Relaxed structures: Cmcm LaRh(010) on Pm-3m KMgF3(100)

5 cells of LaRh(010) on 5 of KMgF3(100), with [102] along [012]; the film is strained by −0.4% and −3.6% in the plane and +3.3% along its normal. The learned potential PET-MAD placed the film on the substrate, for up to three pairs of terminations. DFT then relaxed up to 6 Å on each side of the interface, with the rest of the substrate held and the rest of the film rigid, and the same atoms of each slab alone.

The strained slab of Cmcm LaRh(010) alone (20 La and 20 Rh atoms), relaxed in r2SCAN+rVV10:
40
Lattice="3.95 7.9 0 -7.9 3.95 0 0 0 22.4" pbc="T T F"
La 0.065 1.983 6.576
La -5.465 2.773 6.576
La -2.305 5.143 6.576
La 0.855 7.513 6.576
La -4.675 8.303 6.576
Rh -2.7 2.379 7.242
Rh 0.46 4.749 7.242
Rh -5.069 5.539 7.242
Rh -1.91 7.909 7.242
Rh -4.279 11.069 7.242
Rh -1.121 3.566 9.242
Rh -6.651 4.356 9.242
Rh 2.038 5.936 9.242
Rh -3.491 6.726 9.242
Rh -0.332 9.096 9.242
La -1.516 0.8 9.864
La -3.887 3.96 9.864
La -0.727 6.33 9.864
La -6.257 7.12 9.864
La -3.096 9.49 9.864
La -1.122 3.564 12.484
La -6.652 4.354 12.484
La 2.038 5.934 12.484
La -3.492 6.724 12.484
La -0.332 9.094 12.484
Rh -1.512 0.802 13.039
Rh -3.883 3.962 13.039
Rh -0.723 6.332 13.039
Rh -6.253 7.122 13.039
Rh -3.092 9.492 13.039
Rh 0.076 1.975 15.112
Rh -5.454 2.765 15.112
Rh -2.294 5.135 15.112
Rh 0.866 7.505 15.112
Rh -4.664 8.295 15.112
La -2.694 2.37 15.705
La 0.466 4.74 15.705
La -5.064 5.53 15.705
La -1.904 7.9 15.705
La -4.274 11.06 15.705

The interface (75 F, 25 K, 20 La, 25 Mg and 20 Rh atoms), relaxed in r2SCAN+rVV10:
165
Lattice="3.95 7.9 0 -7.9 3.95 0 0 0 43.2" pbc="T T F"
F -3.953 1.976 6.752
F -0.003 1.976 6.752
F -5.934 3.95 6.752
F -1.984 3.95 6.752
F 1.966 3.949 6.752
F -3.953 5.926 6.752
F -0.003 5.926 6.752
F -1.984 7.899 6.752
F 1.966 7.899 6.752
F -3.953 9.876 6.752
Mg -1.979 1.976 6.862
Mg -5.929 5.926 6.862
Mg -1.979 5.926 6.862
Mg 1.971 5.926 6.862
Mg -1.979 9.876 6.862
K -3.953 3.949 8.746
K -0.003 3.949 8.746
K -3.953 7.899 8.746
K -0.003 7.899 8.746
K 3.947 7.899 8.746
F -1.976 1.975 8.801
F -5.926 5.925 8.801
F -1.976 5.925 8.801
F 1.974 5.925 8.801
F -1.976 9.875 8.801
Mg -1.974 1.976 10.781
F -0.002 1.974 10.773
F -5.929 3.951 10.774
F -1.979 3.95 10.774
F 1.971 3.95 10.774
Mg -5.924 5.926 10.781
F -3.952 5.925 10.773
Mg -1.974 5.926 10.781
F -0.002 5.924 10.773
Mg 1.976 5.926 10.781
F -1.979 7.901 10.774
F 1.971 7.901 10.774
F -3.952 9.874 10.773
Mg -1.974 9.876 10.781
F -0.002 9.874 10.773
K 0 0 12.762
F -1.975 1.975 12.762
K -3.95 3.95 12.762
K 0 3.95 12.762
F -5.925 5.925 12.762
F -1.975 5.925 12.762
F 1.975 5.925 12.762
K -3.95 7.9 12.762
K 0 7.9 12.762
F -1.975 9.875 12.762
F -3.95 1.975 14.737
Mg -1.975 1.975 14.737
F 0 1.975 14.737
F -5.925 3.95 14.737
F -1.975 3.95 14.737
F 1.975 3.95 14.737
Mg -5.925 5.925 14.737
F -3.95 5.925 14.737
Mg -1.975 5.925 14.737
F 0 5.925 14.737
Mg 1.975 5.925 14.737
F -1.975 7.9 14.737
F 1.975 7.9 14.737
F -3.95 9.875 14.737
Mg -1.975 9.875 14.737
K 0 0 16.712
F -1.975 1.975 16.712
K -3.95 3.95 16.712
K 0 3.95 16.712
F -5.925 5.925 16.712
F -1.975 5.925 16.712
F 1.975 5.925 16.712
K -3.95 7.9 16.712
K 0 7.9 16.712
F -1.975 9.875 16.712
F -3.95 1.975 18.687
Mg -1.975 1.975 18.687
F 0 1.975 18.687
F -5.925 3.95 18.687
F -1.975 3.95 18.687
F 1.975 3.95 18.687
Mg -5.925 5.925 18.687
F -3.95 5.925 18.687
Mg -1.975 5.925 18.687
F 0 5.925 18.687
Mg 1.975 5.925 18.687
F -1.975 7.9 18.687
F 1.975 7.9 18.687
F -3.95 9.875 18.687
Mg -1.975 9.875 18.687
F -1.973 1.974 20.635
K -3.954 3.954 20.651
K 0.004 3.955 20.651
F -5.893 5.943 20.682
F 1.995 5.893 20.683
F -1.991 5.957 20.682
K -3.948 7.9 20.674
K -0.003 7.894 20.651
F -2.007 9.857 20.682
K -3.944 11.846 20.651
F -0.002 9.861 22.548
Mg -1.975 1.975 22.604
F 0.004 1.988 22.556
F -5.924 3.95 22.637
F -1.987 3.954 22.552
F 0.003 5.924 22.639
F 1.991 7.896 22.556
Mg -5.946 5.923 22.686
F -3.963 5.946 22.723
Mg -1.97 5.902 22.687
Mg 1.975 5.947 22.688
F -5.904 7.914 22.724
F -1.993 7.884 22.724
F -3.933 9.854 22.726
Mg -1.949 9.876 22.687
F -1.982 1.979 24.516
K 0.026 3.917 24.507
K -3.923 3.984 24.503
K -0.023 7.925 24.508
K 3.927 7.873 24.503
K -3.952 7.899 24.574
F -1.919 5.72 24.693
F -6.126 5.876 24.691
F 1.931 6.127 24.697
F -1.759 9.922 24.691
La -1.69 4.883 27.44
La -6.978 5.633 27.434
La 1.741 6.943 27.431
La -0.877 10.153 27.433
La -3.917 7.889 27.91
Rh -1.913 1.962 28.148
Rh 1.153 4.327 28.19
Rh -4.309 5.056 28.178
Rh -1.097 7.523 28.189
Rh -3.531 10.723 28.18
Rh -0.38 3.172 30.175
Rh -5.892 3.941 30.177
Rh -2.736 6.329 30.247
Rh 0.457 8.669 30.16
Rh -5.098 9.455 30.248
La -0.772 0.416 30.744
La -3.108 3.516 30.746
La 0.034 5.92 30.785
La -5.543 6.67 30.887
La -2.291 9.117 30.885
La -0.361 3.151 33.449
La -5.891 3.941 33.449
La -2.731 6.311 33.449
La 0.43 8.681 33.449
La -5.101 9.471 33.449
Rh -0.751 0.389 34.003
Rh -3.121 3.549 34.003
Rh 0.039 5.919 34.003
Rh -5.491 6.709 34.003
Rh -2.331 9.079 34.003
Rh -4.692 2.352 36.077
Rh -1.532 4.722 36.077
Rh -7.062 5.512 36.077
Rh 1.628 7.092 36.077
Rh -3.902 7.882 36.077
La -1.932 1.957 36.669
La 1.228 4.327 36.669
La -4.302 5.117 36.669
La -1.142 7.487 36.669
La -3.512 10.647 36.669
